Relaxed structures from a DFT study of Al substituting for Co at the coincidence interface of Si-terminated CoSi2(111) with Ti(0001)

They can include metastable forms and reference structures, such as a clean host or a free molecule. Learned potentials proposed many of the starting structures, and made any amorphous part.

A slab (Co35Si70Ti48, net moment 16.5 μB), relaxed in r2SCAN with the first 33 atoms held:
153
Lattice="9.3964 3.255 0 -7.5171 6.51 0 0 0 35.7" pbc="T T F"
Ti -2.58 3.977 13.349
Ti -0.26 5.552 13.349
Ti -2.784 6.773 13.349
Ti 3.94 2.814 13.506
Ti 2.346 4.963 13.506
Ti 5.004 5.27 13.506
Ti 0.183 2.941 13.698
Ti -5.062 4.899 13.698
Ti -0.744 8.462 13.698
Ti 1.878 1.007 14.305
Ti 7.6 4.387 14.305
Ti 1.812 7.653 14.305
Si -1.721 3.299 15.64
Si 1.962 3.299 15.58
Si 5.573 3.314 15.58
Si -3.801 6.369 15.64
Si 3.755 6.434 15.58
Si -0.102 6.635 15.64
Si 0.005 0.009 15.672
Co 3.778 2.088 16.165
Co -1.875 5.434 16.181
Co 1.797 5.467 16.165
Co 5.714 5.493 16.165
Co 0.105 2.149 16.272
Co -5.709 5.362 16.272
Co -0.02 8.791 16.272
Si 3.763 4.349 17.016
Si 1.924 1.046 17.115
Si -3.763 4.343 17.086
Si 0.015 4.344 17.086
Si 7.544 4.408 17.115
Si -1.876 7.615 17.086
Si 1.822 7.593 17.115
Ti 4.753 1.667 6.501
Ti 3.768 4.346 6.508
Ti 0.955 4.832 6.499
Ti -1.871 5.429 6.533
Ti 5.593 6.537 6.5
Ti 1.886 2.105 6.626
Ti -0.949 2.658 6.591
Ti 6.648 3.836 6.629
Ti -4.733 6.017 6.589
Ti 2.767 7.096 6.627
Ti 0.067 7.615 6.59
Ti 0.007 0.006 6.834
Ti -2.202 3.781 8.726
Ti -0.279 5.969 8.726
Ti -3.134 6.541 8.726
Ti 6.27 2.174 8.764
Ti 3.422 2.725 8.75
Ti 0.634 3.265 8.761
Ti -4.999 4.345 8.762
Ti 5.345 4.857 8.753
Ti 2.536 5.456 8.75
Ti 1.558 0.584 9.025
Ti 8.129 4.313 9.031
Ti 1.613 8.139 9.027
Ti 4.795 1.743 11.083
Ti 3.764 4.349 11.101
Ti 0.993 4.758 11.082
Ti -1.874 5.434 11.13
Ti 5.504 6.544 11.082
Ti -0.969 2.745 11.266
Ti -4.655 5.996 11.267
Ti 0.004 7.562 11.267
Ti 1.922 2.112 11.479
Ti 6.621 3.873 11.481
Ti 2.748 7.062 11.48
Ti 0.005 0.01 12.129
Si 3.77 2.167 18.545
Si -1.874 5.434 18.546
Si 1.871 5.435 18.545
Si 5.65 5.445 18.545
Si 0.029 2.181 18.59
Si -5.643 5.413 18.59
Si -0.009 8.709 18.59
Co -3.749 4.348 19.35
Co 3.763 4.349 19.28
Co 1.906 1.086 19.363
Co 0.003 4.353 19.35
Co 7.517 4.372 19.363
Co -1.877 7.6 19.35
Co 1.867 7.588 19.363
Si 0.005 0.008 20.119
Si -1.873 3.276 20.13
Si 1.891 3.267 20.111
Si 5.636 3.268 20.111
Si -3.743 6.51 20.13
Si -0.007 6.512 20.13
Si 3.763 6.51 20.111
Si 3.764 4.349 21.619
Si 1.886 1.092 21.662
Si -3.753 4.346 21.656
Si 0.007 4.352 21.657
Si 7.522 4.354 21.662
Si -1.878 7.605 21.657
Si 1.88 7.603 21.662
Co 0.004 0.009 22.416
Co -1.871 3.265 22.427
Co 1.89 3.265 22.409
Co 5.638 3.267 22.409
Co -3.756 6.514 22.427
Co 0.001 6.521 22.428
Co 3.762 6.512 22.409
Si 0.01 2.178 23.174
Si 3.763 2.177 23.172
Si -5.637 5.427 23.174
Si -1.876 5.432 23.181
Si 1.883 5.431 23.172
Si 5.64 5.433 23.172
Si 0 8.692 23.175
Si 0.003 0.005 24.721
Si -1.876 3.262 24.729
Si 1.883 3.261 24.718
Si 5.64 3.261 24.718
Si -3.756 6.514 24.728
Si 0.001 6.516 24.728
Si 3.761 6.514 24.718
Co 0.005 2.176 25.476
Co 3.761 2.175 25.474
Co -5.636 5.427 25.476
Co -1.878 5.43 25.483
Co 1.881 5.429 25.474
Co 5.64 5.43 25.474
Co 0.001 8.687 25.477
Si 1.883 1.087 26.261
Si -3.756 4.342 26.264
Si 0.004 4.343 26.264
Si 3.762 4.343 26.259
Si 7.521 4.344 26.261
Si -1.876 7.6 26.264
Si 1.882 7.598 26.262
Si 0.002 2.174 27.779
Si 3.76 2.174 27.777
Si -5.637 5.428 27.779
Si -1.878 5.429 27.783
Si 1.88 5.43 27.778
Si 5.64 5.429 27.778
Si 0.001 8.685 27.779
Co 1.882 1.087 28.548
Co 3.76 4.343 28.545
Co 7.519 4.343 28.549
Co 1.88 7.597 28.549
Co -3.757 4.342 28.551
Co 0.003 4.342 28.551
Co -1.878 7.598 28.551
Si 0.002 0.003 29.204
Si -1.877 3.258 29.205
Si 1.882 3.257 29.202
Si 5.64 3.259 29.203
Si -3.757 6.512 29.205
Si 0.001 6.513 29.205
Si 3.76 6.512 29.203

A slab (AlCo34Si70Ti48, net moment 16.5 μB), relaxed in r2SCAN with the first 33 atoms held:
153
Lattice="9.3964 3.255 0 -7.5171 6.51 0 0 0 35.7" pbc="T T F"
Ti -2.58 3.977 13.349
Ti -0.26 5.552 13.349
Ti -2.784 6.773 13.349
Ti 3.94 2.814 13.506
Ti 2.346 4.963 13.506
Ti 5.004 5.27 13.506
Ti 0.183 2.941 13.698
Ti -5.062 4.899 13.698
Ti -0.744 8.462 13.698
Ti 1.878 1.007 14.305
Ti 7.6 4.387 14.305
Ti 1.812 7.653 14.305
Si -1.721 3.299 15.64
Si 1.962 3.299 15.58
Si 5.573 3.314 15.58
Si -3.801 6.369 15.64
Si 3.755 6.434 15.58
Si -0.102 6.635 15.64
Si 0.005 0.009 15.672
Co 3.778 2.088 16.165
Co -1.875 5.434 16.181
Co 1.797 5.467 16.165
Co 5.714 5.493 16.165
Co 0.105 2.149 16.272
Co -5.709 5.362 16.272
Co -0.02 8.791 16.272
Si 3.763 4.349 17.016
Si 1.924 1.046 17.115
Si -3.763 4.343 17.086
Si 0.015 4.344 17.086
Si 7.544 4.408 17.115
Si -1.876 7.615 17.086
Si 1.822 7.593 17.115
Ti 4.758 1.661 6.501
Ti 3.775 4.34 6.507
Ti 0.961 4.825 6.501
Ti -1.867 5.424 6.534
Ti 5.598 6.531 6.499
Ti 1.891 2.1 6.627
Ti -0.943 2.653 6.593
Ti 6.655 3.83 6.631
Ti -4.727 6.011 6.588
Ti 2.773 7.09 6.624
Ti 0.073 7.609 6.589
Ti -7.504 6.51 6.835
Ti -2.197 3.776 8.726
Ti 2.541 5.451 8.749
Ti -0.274 5.963 8.726
Ti -3.13 6.536 8.726
Ti 3.427 2.721 8.751
Ti 0.639 3.26 8.765
Ti -4.994 4.339 8.76
Ti 5.35 4.852 8.754
Ti -1.242 8.677 8.763
Ti 1.564 0.58 9.025
Ti 8.135 4.307 9.034
Ti 1.619 8.133 9.025
Ti 4.797 1.743 11.083
Ti 3.765 4.347 11.1
Ti 0.995 4.757 11.082
Ti -1.871 5.431 11.13
Ti 5.507 6.542 11.081
Ti -0.968 2.744 11.266
Ti -4.653 5.993 11.267
Ti 0.006 7.561 11.266
Ti 1.922 2.109 11.478
Ti 6.624 3.871 11.481
Ti 2.75 7.06 11.479
Ti 0.007 0.009 12.13
Si 3.769 2.165 18.546
Si -1.872 5.435 18.549
Si 1.872 5.434 18.545
Si 5.651 5.442 18.547
Si 0.029 2.181 18.591
Si -5.645 5.412 18.593
Si -0.008 8.708 18.591
Co -3.748 4.347 19.345
Co 3.766 4.346 19.278
Co 0.004 4.356 19.348
Co -1.877 7.6 19.349
Co 1.903 1.085 19.361
Co 7.518 4.369 19.363
Co 1.865 7.587 19.362
Si 0.004 0.006 20.121
Si -1.872 3.276 20.118
Si 1.892 3.266 20.104
Si 5.638 3.267 20.112
Si -3.743 6.51 20.118
Si -0.008 6.514 20.132
Si 3.763 6.509 20.1
Si 3.764 4.35 21.616
Si 1.889 1.091 21.661
Si -3.752 4.345 21.655
Si 0.008 4.349 21.655
Si 7.529 4.35 21.664
Si -1.878 7.609 21.658
Si 1.877 7.597 21.664
Co -1.871 3.265 22.414
Co 1.891 3.264 22.399
Co 5.64 3.275 22.415
Co -7.505 6.511 22.42
Co -3.755 6.511 22.414
Co -0.007 6.517 22.432
Co 3.764 6.511 22.397
Si 0.01 2.175 23.174
Si 3.765 2.176 23.172
Si -5.634 5.423 23.193
Si -1.879 5.43 23.198
Si 1.883 5.43 23.172
Si 5.642 5.436 23.19
Si 0.001 8.691 23.177
Si -1.874 3.255 24.703
Si 1.884 3.261 24.703
Si 5.641 3.278 24.723
Si -7.498 6.506 24.723
Si -3.75 6.518 24.703
Si -0.013 6.506 24.732
Si 3.757 6.516 24.692
Co 0 2.178 25.473
Co 3.763 2.168 25.472
Co -5.605 5.416 25.504
Co -1.9 5.409 25.511
Co 1.889 5.432 25.473
Co 5.636 5.46 25.503
Co 0.003 8.686 25.469
Si 1.88 1.093 26.252
Si -3.755 4.342 26.314
Si 0.012 4.343 26.253
Si 3.759 4.337 26.25
Si 7.519 4.337 26.255
Si -1.867 7.6 26.257
Si 1.878 7.605 26.257
Si 0.011 2.169 27.752
Si 3.764 2.179 27.752
Si -1.839 5.433 27.775
Si 1.879 5.426 27.751
Si 5.629 5.396 27.77
Si -5.656 5.455 27.769
Si 0.005 8.684 27.773
Co 1.868 1.083 28.554
Co 3.774 4.33 28.552
Co 0.012 4.36 28.554
Co 7.484 4.352 28.554
Co -1.862 7.563 28.556
Co 1.91 7.628 28.557
Si -0.044 0.038 29.177
Si 5.638 3.205 29.175
Si 1.884 3.258 29.183
Si 0.056 6.54 29.177
Al -3.755 4.343 29.263
Si -1.636 3.131 29.361
Si 3.531 6.371 29.364
Si -3.76 6.787 29.365
